Relaxed surfaces of NiAlCo3Si3 (R3)

Miller indices refer to the conventional cell with roughly a = 6.3 Å, c = 7.7 Å. A slab's termination, or an adsorbate's site, needn't be the most stable one. Unless it was free, the lattice is the bulk crystal's, which may come from another functional.

A (10-11) slab (3 Al, 9 Co, 3 Ni and 9 Si atoms), relaxed in r2SCAN with the first 8 atoms held:
24
Lattice="4.4332 0 0 -0.0579 4.4328 0 0 0 26.0227" pbc="T T F"
Ni 3.685 0.738 11.445
Si 1.407 1.608 11.442
Si 3.647 3.016 12.315
Co 1.508 3.885 12.327
Co 0.51 1.648 13.57
Si 2.786 0.765 13.711
Al 0.539 3.844 14.511
Co 2.734 2.904 14.58
Si 1.627 1.54 7.124
Ni 3.827 0.687 7.177
Si 3.736 2.931 7.795
Co 1.563 3.781 7.859
Co 0.603 1.595 9.189
Si 2.848 0.69 9.287
Co 2.793 2.845 10.134
Al 0.592 3.786 10.061
Ni 3.626 0.771 15.886
Si 1.361 1.663 15.902
Si 3.586 3.062 16.743
Co 1.414 3.951 16.742
Co 0.45 1.667 17.987
Si 2.72 0.749 18.327
Co 2.635 2.934 18.778
Al 0.405 3.86 18.965

A (01-12) slab (4 Al, 12 Co, 4 Ni and 12 Si atoms), relaxed in r2SCAN with the first 13 atoms held:
32
Lattice="4.4332 0 0 0 6.2284 0 0 0 26.2362" pbc="T T F"
Si 3.705 0.981 10.786
Co 1.565 1.583 11.412
Ni 3.685 3.114 11.708
Si 1.407 3.727 12.325
Co 2.792 5.518 12.297
Al 0.597 0 12.917
Si 2.786 1.52 13.319
Co 0.51 2.241 13.848
Si 3.647 4.095 13.94
Co 1.508 4.697 14.567
Ni 3.627 0 14.862
Si 1.349 0.613 15.48
Co 2.734 2.404 15.452
Si 2.826 1.782 7.076
Co 0.602 2.207 7.612
Si 3.811 4.106 7.686
Co 1.646 4.659 8.276
Ni 3.757 0.05 8.462
Si 1.473 0.584 9.048
Co 2.844 2.419 9.253
Al 0.66 3.118 9.782
Si 2.849 4.679 10.146
Co 0.565 5.375 10.69
Al 0.538 3.088 16.076
Si 2.735 4.627 16.458
Co 0.436 5.365 16.946
Si 3.584 1.031 17.23
Co 1.44 1.552 17.76
Ni 3.652 3.179 18.01
Co 2.649 5.534 18.489
Si 1.403 3.682 18.568
Al 0.443 6.089 19.24

A (11-23) slab (6 Al, 18 Co, 6 Ni and 18 Si atoms), relaxed in r2SCAN with the first 16 atoms held:
48
Lattice="4.4332 0 0 -0.0579 9.8608 0 0 0 24.5826" pbc="T T F"
Si 3.647 0.009 11.015
Co 2.734 4.791 10.995
Ni 3.627 2.325 11.206
Si 2.728 7.231 11.25
Co 1.508 0.78 11.416
Al 0.539 5.662 11.355
Co 0.452 8.083 11.52
Si 1.349 3.103 11.595
Si 3.589 3.968 13.007
Co 2.677 8.751 12.988
Si 2.728 1.33 13.243
Ni 3.57 6.284 13.198
Al 0.481 9.622 13.348
Co 1.45 4.739 13.408
Co 0.452 2.182 13.513
Si 1.291 7.063 13.587
Si 3.736 1.955 7.059
Co 2.789 6.794 7.192
Al 0.594 7.592 7.203
Ni 3.736 4.244 7.304
Si 2.718 9.16 7.258
Co 1.573 2.69 7.456
Si 1.483 4.987 7.504
Co 0.537 0.126 7.6
Co 2.773 0.823 9.027
Si 3.668 5.889 9.026
Si 2.794 3.276 9.237
Ni 3.645 8.205 9.202
Al 0.591 1.707 9.364
Co 1.508 6.697 9.435
Co 0.547 4.127 9.549
Si 1.339 8.995 9.59
Co 2.69 2.851 14.961
Si 3.503 7.951 15.017
Ni 3.584 0.389 15.18
Si 2.671 5.275 15.234
Al 0.479 3.708 15.339
Co 1.355 8.695 15.415
Co 0.372 6.162 15.503
Si 1.326 1.163 15.606
Co 2.57 6.844 16.882
Si 3.577 2.081 17.103
Ni 3.586 4.404 17.163
Co 1.402 2.798 17.309
Si 2.613 9.243 17.322
Co 0.411 0.214 17.405
Al 0.355 7.64 17.432
Si 1.338 5.074 17.521

A (11-20) slab (4 Al, 12 Co, 4 Ni and 12 Si atoms), relaxed in r2SCAN with the first 13 atoms held:
32
Lattice="4.4332 0 0 0.1158 6.3092 0 0 0 26.1086" pbc="T T F"
Co 2.81 0.662 10.726
Co 3.865 3.097 11.384
Co 1.641 4.701 11.547
Ni 0.69 0.957 12.257
Al 3.836 5.321 12.257
Si 2.968 1.574 12.87
Si 0.729 3.189 13.238
Co 2.868 3.816 13.84
Si 1.648 5.723 13.777
Co 3.923 6.252 14.498
Co 1.583 1.546 14.661
Al 3.778 2.166 15.371
Ni 0.748 4.112 15.371
Si 0.652 3.32 7.093
Si 1.689 5.815 7.622
Co 2.839 3.892 7.662
Co 3.948 6.162 8.286
Co 1.541 1.614 8.419
Al 3.736 2.124 9.018
Ni 0.726 4.096 9.231
Si 3.012 4.736 9.768
Si 0.662 0.067 10.111
Si 1.595 2.555 10.651
Si 3.04 4.714 16.003
Si 0.668 0.052 16.347
Co 2.814 0.662 16.911
Si 1.593 2.617 17.034
Co 3.868 3.101 17.614
Co 1.628 4.784 17.707
Ni 0.69 0.944 18.436
Al 3.824 5.288 18.565
Si 2.931 1.559 19.011

A (3-1-21) slab (6 Al, 18 Co, 6 Ni and 18 Si atoms), relaxed in r2SCAN with the first 16 atoms held:
48
Lattice="4.4332 0 0 -0.1737 9.9631 0 0 0 24.5366" pbc="T T F"
Co 1.565 2.173 10.954
Al 0.539 7.077 10.956
Co 0.51 4.692 11.091
Si 1.291 9.703 11.175
Si 3.705 1.389 11.33
Co 2.734 6.266 11.437
Si 2.786 3.965 11.61
Ni 3.57 8.925 11.564
Al 0.597 3.107 12.928
Co 1.45 8.166 12.926
Co 0.568 0.722 13.063
Si 1.349 5.733 13.147
Si 3.589 7.382 13.302
Co 2.792 2.297 13.409
Ni 3.627 4.955 13.537
Si 2.67 9.958 13.582
Al 0.617 5.072 6.911
Co 1.643 0.057 7.138
Co 0.559 2.708 7.27
Si 1.432 7.727 7.267
Si 3.643 9.43 7.345
Si 2.804 2.017 7.451
Co 2.813 4.306 7.569
Ni 3.665 6.939 7.629
Al 0.655 1.106 8.979
Co 1.528 6.17 8.974
Si 1.388 3.693 9.171
Co 0.456 8.673 9.153
Si 3.669 5.368 9.347
Co 2.84 0.272 9.483
Ni 3.657 2.911 9.595
Si 2.745 7.95 9.621
Co 1.473 4.212 14.904
Al 0.493 9.088 14.904
Co 0.435 6.714 15.033
Si 1.44 1.77 15.131
Si 3.661 3.433 15.286
Co 2.68 8.301 15.331
Ni 3.723 0.971 15.48
Si 2.701 5.983 15.608
Co 1.58 0.213 16.881
Co 0.534 2.683 16.965
Al 0.577 5.128 17.131
Si 1.304 7.799 17.128
Co 2.787 4.277 17.177
Si 3.618 9.409 17.223
Ni 3.574 7.085 17.342
Si 2.774 2.07 17.472
